Relaxed structures from a DFT study of Mo(C6H6)2 adsorbed on bare Co(0001)

They can include metastable forms and reference structures, such as a clean host or a free molecule. Learned potentials proposed many of the starting structures, and made any amorphous part.

A slab (12 C, 64 Co, 12 H and 1 Mo atoms, net moment 115.3 μB), relaxed in r2SCAN+rVV10 with the first 32 atoms held:
89
Lattice="9.8533 0 0 -4.9267 8.5332 0 0 0 27" pbc="T T F"
Co 0 1.422 5
Co 2.463 1.422 5
Co 4.927 1.422 5
Co 7.39 1.422 5
Co -1.232 3.555 5
Co 1.232 3.555 5
Co 3.695 3.555 5
Co 6.158 3.555 5
Co -2.463 5.689 5
Co 0 5.689 5
Co 2.463 5.689 5
Co 4.927 5.689 5
Co -3.695 7.822 5
Co -1.232 7.822 5
Co 1.232 7.822 5
Co 3.695 7.822 5
Co 1.232 0.711 7.001
Co 3.695 0.711 7.001
Co 6.158 0.711 7.001
Co 8.622 0.711 7.001
Co 0 2.844 7.001
Co 2.463 2.844 7.001
Co 4.927 2.844 7.001
Co 7.39 2.844 7.001
Co -1.232 4.978 7.001
Co 1.232 4.978 7.001
Co 3.695 4.978 7.001
Co 6.158 4.978 7.001
Co -2.463 7.111 7.001
Co 0 7.111 7.001
Co 2.463 7.111 7.001
Co 4.927 7.111 7.001
Co 7.351 1.449 9.037
Co 4.89 1.452 9.039
Co -2.498 5.705 9.044
Co 4.882 5.706 9.046
Co -1.26 7.839 9.04
Co 3.649 7.841 9.038
Co -3.733 7.87 9.048
Co -0.026 1.462 9.075
Co 2.416 1.46 9.075
Co -1.259 3.577 9.062
Co 1.196 3.586 9.139
Co 3.647 3.577 9.066
Co 6.121 3.58 9.053
Co -0.023 5.704 9.091
Co 2.413 5.702 9.094
Co 1.193 7.84 9.065
Co 3.684 0.734 10.934
Co 8.571 0.736 10.936
Co -2.509 7.112 10.931
Co 4.912 7.112 10.932
Co 6.127 0.74 10.956
Co 1.197 0.75 11.029
Co 4.902 2.858 10.972
Co 7.358 2.859 10.971
Co -1.287 4.96 10.979
Co 3.688 4.957 10.991
Co 6.128 4.984 10.976
Co -0.07 7.137 11.015
Co 2.473 7.143 11.011
Co -0.035 2.862 11.096
Co 2.444 2.859 11.09
Co 1.203 5.031 11.189
H -3.747 8.43 12.62
C 0.494 6.102 12.802
C 1.941 6.117 12.791
H 0.011 7.13 12.837
H 2.398 7.161 12.815
C 1.22 0.705 13.4
H 3.395 0.716 13.433
H 8.905 0.792 13.574
Mo 1.256 3.06 13.65
H 3.685 5.069 13.617
H -1.206 4.999 13.653
C -0.126 5.114 13.692
C 2.602 5.152 13.673
C 2.489 1.063 13.917
C -0.001 1.106 13.998
C 0.541 4.801 14.898
C 1.962 4.816 14.886
C 2.54 1.839 15.088
C 0.063 1.858 15.184
H 3.492 2.134 15.509
H -0.846 2.178 15.678
C 1.327 2.16 15.749
H -0.004 4.534 15.793
H 2.53 4.562 15.771
H 1.364 2.777 16.637

A slab (12 C, 64 Co, 12 H and 1 Mo atoms, net moment 116.2 μB), relaxed in r2SCAN+rVV10 with the first 32 atoms held:
89
Lattice="9.8533 0 0 -4.9267 8.5332 0 0 0 27" pbc="T T F"
Co 0 1.422 5
Co 2.463 1.422 5
Co 4.927 1.422 5
Co 7.39 1.422 5
Co -1.232 3.555 5
Co 1.232 3.555 5
Co 3.695 3.555 5
Co 6.158 3.555 5
Co -2.463 5.689 5
Co 0 5.689 5
Co 2.463 5.689 5
Co 4.927 5.689 5
Co -3.695 7.822 5
Co -1.232 7.822 5
Co 1.232 7.822 5
Co 3.695 7.822 5
Co 1.232 0.711 7.001
Co 3.695 0.711 7.001
Co 6.158 0.711 7.001
Co 8.622 0.711 7.001
Co 0 2.844 7.001
Co 2.463 2.844 7.001
Co 4.927 2.844 7.001
Co 7.39 2.844 7.001
Co -1.232 4.978 7.001
Co 1.232 4.978 7.001
Co 3.695 4.978 7.001
Co 6.158 4.978 7.001
Co -2.463 7.111 7.001
Co 0 7.111 7.001
Co 2.463 7.111 7.001
Co 4.927 7.111 7.001
Co -2.509 5.718 9.042
Co -0.03 5.717 9.042
Co -3.732 7.847 9.032
Co 1.189 7.849 9.029
Co -1.271 7.853 9.045
Co -0.05 1.44 9.083
Co 7.362 1.442 9.081
Co 2.421 1.46 9.053
Co 4.888 1.462 9.055
Co -1.272 3.58 9.058
Co 1.182 3.573 9.054
Co 3.656 3.592 9.115
Co 6.129 3.574 9.058
Co 2.454 5.709 9.082
Co 4.861 5.709 9.085
Co 3.658 7.856 9.086
Co -1.262 5.008 10.948
Co 1.216 0.694 10.962
Co 3.662 0.731 10.957
Co 6.106 0.699 10.957
Co -0.028 2.868 11.003
Co 2.403 2.872 11.012
Co 4.92 2.876 11.015
Co 7.353 2.868 11.004
Co 1.194 5.029 10.958
Co 6.137 5.026 10.955
Co -2.486 7.133 10.966
Co -0.04 7.134 10.965
Co 2.405 7.148 11.008
Co 4.918 7.143 11.014
Co 8.59 0.766 11.143
Co 3.664 4.991 11.26
C -0.542 1.675 12.844
C 7.867 1.684 12.839
H -0.066 2.69 12.922
H 7.398 2.701 12.922
H 2.44 2.931 12.892
H 4.858 2.941 12.906
C 2.925 3.947 12.877
C 4.364 3.95 12.885
Mo 3.648 7.147 13.215
H 1.172 0.509 13.579
H 6.137 0.529 13.555
C 0.089 0.594 13.622
C 7.22 0.603 13.607
C 2.259 5.013 13.62
C 5.013 5.022 13.637
H 1.175 5.071 13.565
H 6.097 5.084 13.598
C 2.915 5.62 14.716
C 4.339 5.619 14.729
C 7.866 0.104 14.769
C 9.281 0.099 14.776
H 2.347 6.03 15.54
H 4.893 6.024 15.565
H 4.909 8.242 15.62
H 2.373 8.253 15.608

A slab (12 C, 64 Co, 12 H and 1 Mo atoms, net moment 115.2 μB), relaxed in r2SCAN+rVV10 with the first 32 atoms held:
89
Lattice="9.8533 0 0 -4.9267 8.5332 0 0 0 27" pbc="T T F"
Co 0 1.422 5
Co 2.463 1.422 5
Co 4.927 1.422 5
Co 7.39 1.422 5
Co -1.232 3.555 5
Co 1.232 3.555 5
Co 3.695 3.555 5
Co 6.158 3.555 5
Co -2.463 5.689 5
Co 0 5.689 5
Co 2.463 5.689 5
Co 4.927 5.689 5
Co -3.695 7.822 5
Co -1.232 7.822 5
Co 1.232 7.822 5
Co 3.695 7.822 5
Co 1.232 0.711 7.001
Co 3.695 0.711 7.001
Co 6.158 0.711 7.001
Co 8.622 0.711 7.001
Co 0 2.844 7.001
Co 2.463 2.844 7.001
Co 4.927 2.844 7.001
Co 7.39 2.844 7.001
Co -1.232 4.978 7.001
Co 1.232 4.978 7.001
Co 3.695 4.978 7.001
Co 6.158 4.978 7.001
Co -2.463 7.111 7.001
Co 0 7.111 7.001
Co 2.463 7.111 7.001
Co 4.927 7.111 7.001
Co 7.349 1.454 9.042
Co -0.048 5.71 9.042
Co 2.423 5.717 9.048
Co 4.893 5.708 9.04
Co 1.193 7.844 9.049
Co 3.65 7.844 9.048
Co -0.028 1.438 9.071
Co 4.874 1.44 9.075
Co -1.268 3.577 9.059
Co 1.204 3.572 9.07
Co 3.644 3.571 9.072
Co 6.114 3.577 9.059
Co -2.504 5.716 9.059
Co -3.736 7.858 9.072
Co -1.274 7.861 9.075
Co 2.422 1.446 9.151
Co 6.152 0.723 10.957
Co 8.566 0.724 10.959
Co -0.043 2.871 10.974
Co 4.907 2.87 10.981
Co 7.357 2.866 10.987
Co -1.268 4.998 10.987
Co 1.192 5.022 10.957
Co 3.667 5.022 10.959
Co 6.125 4.997 10.988
Co -2.499 7.117 10.979
Co -0.017 7.115 10.959
Co 2.43 7.13 10.988
Co 4.872 7.11 10.959
Co 1.158 0.705 11.085
Co 3.697 0.714 11.085
Co 2.43 2.909 11.084
C 2.363 0.008 13.315
C 3.643 0.668 13.34
C 3.697 2.107 13.283
C 1.148 0.778 13.367
C 1.212 2.215 13.351
H 4.659 2.61 13.375
H 0.297 2.795 13.443
C 2.485 2.883 13.356
H -2.61 7.457 13.406
H 4.553 0.091 13.463
H 0.196 0.279 13.508
H 2.537 3.958 13.488
Mo 2.456 1.44 15.104
H 4.8 2.398 16.814
H -0.451 8.451 16.811
C 2.31 0.028 16.885
H 0.183 0.474 16.889
C 3.616 0.576 16.861
C 1.183 0.89 16.899
C 3.801 1.982 16.855
C 1.365 2.296 16.913
C 2.672 2.841 16.881
H 0.504 2.954 16.905
H 2.811 3.915 16.852
H -2.755 7.487 16.862

A slab (12 C, 64 Co, 12 H and 1 Mo atoms, net moment 115.6 μB), relaxed in r2SCAN+rVV10 with the first 32 atoms held:
89
Lattice="9.8533 0 0 -4.9267 8.5332 0 0 0 27" pbc="T T F"
Co 0 1.422 5
Co 2.463 1.422 5
Co 4.927 1.422 5
Co 7.39 1.422 5
Co -1.232 3.555 5
Co 1.232 3.555 5
Co 3.695 3.555 5
Co 6.158 3.555 5
Co -2.463 5.689 5
Co 0 5.689 5
Co 2.463 5.689 5
Co 4.927 5.689 5
Co -3.695 7.822 5
Co -1.232 7.822 5
Co 1.232 7.822 5
Co 3.695 7.822 5
Co 1.232 0.711 7.001
Co 3.695 0.711 7.001
Co 6.158 0.711 7.001
Co 8.622 0.711 7.001
Co 0 2.844 7.001
Co 2.463 2.844 7.001
Co 4.927 2.844 7.001
Co 7.39 2.844 7.001
Co -1.232 4.978 7.001
Co 1.232 4.978 7.001
Co 3.695 4.978 7.001
Co 6.158 4.978 7.001
Co -2.463 7.111 7.001
Co 0 7.111 7.001
Co 2.463 7.111 7.001
Co 4.927 7.111 7.001
Co -0.043 1.45 9.06
Co 2.423 1.446 9.059
Co 4.884 1.446 9.063
Co 7.345 1.446 9.059
Co -1.273 3.579 9.061
Co 1.187 3.579 9.06
Co 3.651 3.582 9.062
Co 6.117 3.582 9.063
Co -2.507 5.711 9.063
Co -0.043 5.715 9.059
Co 2.422 5.711 9.062
Co 4.884 5.713 9.08
Co -3.74 7.847 9.063
Co -1.273 7.847 9.063
Co 1.188 7.847 9.064
Co 3.655 7.847 9.062
Co 1.199 0.739 10.984
Co 3.658 0.732 10.999
Co 6.122 0.733 10.998
Co 8.583 0.74 10.983
Co -0.035 2.865 10.997
Co 2.422 2.859 10.984
Co 4.89 2.854 10.981
Co 7.359 2.86 10.984
Co -1.261 4.997 10.985
Co 1.188 4.997 10.983
Co 3.649 4.992 11.001
Co 6.131 4.994 11.001
Co -2.49 7.137 10.981
Co -0.036 7.131 10.998
Co 2.418 7.137 10.98
Co 4.891 7.144 11.001
H 4.799 3.226 13.999
C 4.825 4.309 14.005
H 6.996 4.426 14.013
H 2.661 4.528 13.997
C 3.612 5.047 14
C 6.071 4.99 14.01
C 6.104 6.409 14.004
C 3.646 6.467 13.998
H -2.799 6.929 13.999
H 2.72 7.031 13.986
C 4.891 7.148 13.999
H 4.917 8.231 13.996
Mo 4.852 5.733 15.79
H 4.765 3.238 17.541
H 6.969 4.419 17.546
H 2.64 4.557 17.526
H -2.804 6.918 17.54
H 2.719 7.056 17.523
H 4.924 8.237 17.526
C 4.799 4.319 17.566
C 6.049 4.99 17.57
C 3.594 5.068 17.558
C 6.095 6.407 17.565
C 3.639 6.485 17.556
C 4.889 7.155 17.558

A slab (12 C, 64 Co, 12 H and 1 Mo atoms, net moment 101.8 μB), relaxed in rev-vdW-DF2 with the first 32 atoms held:
89
Lattice="9.8918 0 0 -4.9459 8.5665 0 0 0 27.1053" pbc="T T F"
Co 0 1.428 5.019
Co 2.473 1.428 5.019
Co 4.946 1.428 5.019
Co 7.419 1.428 5.019
Co -1.237 3.569 5.019
Co 1.237 3.569 5.019
Co 3.709 3.569 5.019
Co 6.182 3.569 5.019
Co -2.473 5.711 5.019
Co 0 5.711 5.019
Co 2.473 5.711 5.019
Co 4.946 5.711 5.019
Co -3.709 7.853 5.019
Co -1.237 7.853 5.019
Co 1.237 7.853 5.019
Co 3.709 7.853 5.019
Co 1.237 0.714 7.028
Co 3.709 0.714 7.028
Co 6.182 0.714 7.028
Co 8.656 0.714 7.028
Co 0 2.855 7.028
Co 2.473 2.855 7.028
Co 4.946 2.855 7.028
Co 7.419 2.855 7.028
Co -1.237 4.997 7.028
Co 1.237 4.997 7.028
Co 3.709 4.997 7.028
Co 6.182 4.997 7.028
Co -2.473 7.139 7.028
Co 0 7.139 7.028
Co 2.473 7.139 7.028
Co 4.946 7.139 7.028
Co -3.701 7.857 9.026
Co 1.237 7.854 9.027
Co -0.009 1.424 9.074
Co 2.48 1.446 9.057
Co 4.948 1.444 9.055
Co 7.436 1.423 9.071
Co -1.232 3.569 9.063
Co 1.233 3.57 9.062
Co 3.715 3.588 9.099
Co 6.194 3.571 9.061
Co -2.469 5.716 9.052
Co 0.003 5.716 9.051
Co 2.499 5.715 9.08
Co 4.928 5.714 9.078
Co -1.233 7.861 9.061
Co 3.713 7.867 9.083
Co 1.265 0.693 10.959
Co 3.714 0.715 10.988
Co 6.162 0.692 10.957
Co 7.412 2.849 11.01
Co 0.013 2.853 11.014
Co 2.46 2.872 11.024
Co 4.968 2.871 11.022
Co -1.234 5.005 10.984
Co 1.216 5.029 10.976
Co 6.207 5.029 10.981
Co -2.453 7.147 10.995
Co -0.012 7.144 10.995
Co 2.423 7.142 11.014
Co 5.004 7.145 11.006
Co 8.658 0.734 11.167
Co 3.709 5.003 11.256
C 7.929 1.642 12.829
C -0.51 1.657 12.824
C 4.462 3.953 12.837
H -0.038 2.689 12.892
H 7.44 2.665 12.897
H 2.509 2.937 12.877
H 4.944 2.918 12.862
C 3.006 3.961 12.851
Mo 3.734 7.175 13.145
H 1.245 0.529 13.557
H 6.203 0.48 13.578
C 0.153 0.595 13.604
C 7.294 0.566 13.615
C 2.354 5.003 13.638
C 5.142 4.989 13.61
H 6.236 5.033 13.566
H 1.26 5.057 13.617
C 3.047 5.646 14.69
C 4.477 5.646 14.67
C 7.971 0.061 14.76
C 9.388 0.073 14.752
H 2.497 6.069 15.529
H 5.051 6.074 15.491
H 2.472 8.218 15.605
H 5.012 8.237 15.59

A slab (12 C, 64 Co, 12 H and 1 Mo atoms, net moment 104.6 μB), relaxed in vdW-DF2 with the first 32 atoms held:
89
Lattice="10.2031 0 0 -5.1016 8.8362 0 0 0 27.9585" pbc="T T F"
Co 0 1.472 5.178
Co 2.55 1.472 5.178
Co 5.102 1.472 5.178
Co 7.652 1.472 5.178
Co -1.276 3.681 5.178
Co 1.276 3.681 5.178
Co 3.826 3.681 5.178
Co 6.377 3.681 5.178
Co -2.55 5.891 5.178
Co 0 5.891 5.178
Co 2.55 5.891 5.178
Co 5.102 5.891 5.178
Co -3.826 8.1 5.178
Co -1.276 8.1 5.178
Co 1.276 8.1 5.178
Co 3.826 8.1 5.178
Co 1.276 0.736 7.249
Co 3.826 0.736 7.249
Co 6.377 0.736 7.249
Co 8.928 0.736 7.249
Co 0 2.945 7.249
Co 2.55 2.945 7.249
Co 5.102 2.945 7.249
Co 7.652 2.945 7.249
Co -1.276 5.155 7.249
Co 1.276 5.155 7.249
Co 3.826 5.155 7.249
Co 6.377 5.155 7.249
Co -2.55 7.363 7.249
Co 0 7.363 7.249
Co 2.55 7.363 7.249
Co 5.102 7.363 7.249
Co 1.298 3.666 9.338
Co 3.823 3.667 9.339
Co 0.006 5.902 9.342
Co 5.113 5.901 9.34
Co 1.267 8.089 9.34
Co 3.851 8.088 9.337
Co 0.006 1.469 9.355
Co 2.559 1.464 9.369
Co 5.111 1.469 9.356
Co 7.661 1.463 9.355
Co -1.263 3.679 9.355
Co 6.382 3.679 9.355
Co -2.543 5.884 9.356
Co 2.559 5.886 9.4
Co -3.815 8.095 9.37
Co -1.268 8.095 9.371
Co 1.278 0.732 11.36
Co 3.835 0.732 11.358
Co 6.376 0.746 11.358
Co 8.939 0.746 11.356
Co -0.002 2.93 11.355
Co 5.115 2.932 11.357
Co 7.657 2.942 11.354
Co 2.557 2.96 11.385
Co 1.18 5.087 11.385
Co 3.927 5.096 11.385
Co 6.395 5.15 11.358
Co -1.283 5.151 11.359
Co 0.027 7.348 11.397
Co 5.091 7.349 11.39
Co -2.543 7.356 11.361
Co 2.561 7.483 11.385
Mo 2.538 5.907 13.153
H 3.586 0.163 14.146
H -3.952 8.765 14.495
C 3.143 0.499 15.078
H 1.941 3.445 15.126
H 4.346 4.123 15.13
C 2.205 4.493 15.169
C 3.574 4.878 15.169
H 0.147 5.19 15.176
C 1.188 5.482 15.197
C 3.923 6.254 15.19
H 4.964 6.547 15.162
C 1.538 6.86 15.213
C 2.905 7.247 15.212
H 0.762 7.613 15.207
H 3.17 8.295 15.199
C 1.763 0.362 15.278
H 5.008 1.195 15.907
C 3.942 1.08 16.07
C 1.184 0.801 16.475
H 0.116 0.699 16.632
C 3.363 1.519 17.268
C 1.984 1.379 17.471
H 3.98 1.971 18.035
H 1.536 1.72 18.396

The free adsorbate (12 C, 12 H and 1 Mo atoms), relaxed in rev-vdW-DF2:
25
pbc="F F F"
Mo -0.001 0.001 0
C 0.23 1.431 -1.758
C -1.093 0.911 -1.78
C -1.303 -0.496 -1.8
C -0.191 -1.381 -1.799
C 1.132 -0.861 -1.777
C 1.343 0.545 -1.757
H 0.392 2.511 -1.731
H -1.947 1.591 -1.77
H -2.32 -0.895 -1.806
H -0.353 -2.461 -1.803
H 1.986 -1.542 -1.764
H 2.359 0.944 -1.729
C 1.084 -0.921 1.777
C 1.308 0.483 1.8
C 0.205 1.379 1.802
C -1.124 0.872 1.78
C -1.348 -0.532 1.757
C -0.244 -1.429 1.755
H 1.932 -1.609 1.763
H 2.328 0.873 1.806
H 0.377 2.458 1.808
H -1.971 1.56 1.771
H -2.367 -0.922 1.729
H -0.416 -2.507 1.725

The free adsorbate (12 C, 12 H and 1 Mo atoms), relaxed in vdW-DF2:
25
pbc="F F F"
Mo 0 0 0
C 0.243 1.433 -1.847
C -1.087 0.922 -1.869
C -1.309 -0.485 -1.892
C -0.202 -1.381 -1.892
C 1.128 -0.87 -1.87
C 1.351 0.537 -1.848
H 0.41 2.502 -1.824
H -1.928 1.604 -1.862
H -2.32 -0.873 -1.904
H -0.369 -2.451 -1.903
H 1.969 -1.552 -1.864
H 2.361 0.925 -1.826
C 1.092 -0.916 1.869
C 1.306 0.493 1.891
C 0.193 1.383 1.891
C -1.134 0.864 1.869
C -1.347 -0.545 1.848
C -0.234 -1.435 1.848
H 1.938 -1.592 1.863
H 2.314 0.887 1.902
H 0.355 2.453 1.901
H -1.979 1.54 1.863
H -2.355 -0.939 1.827
H -0.396 -2.505 1.826
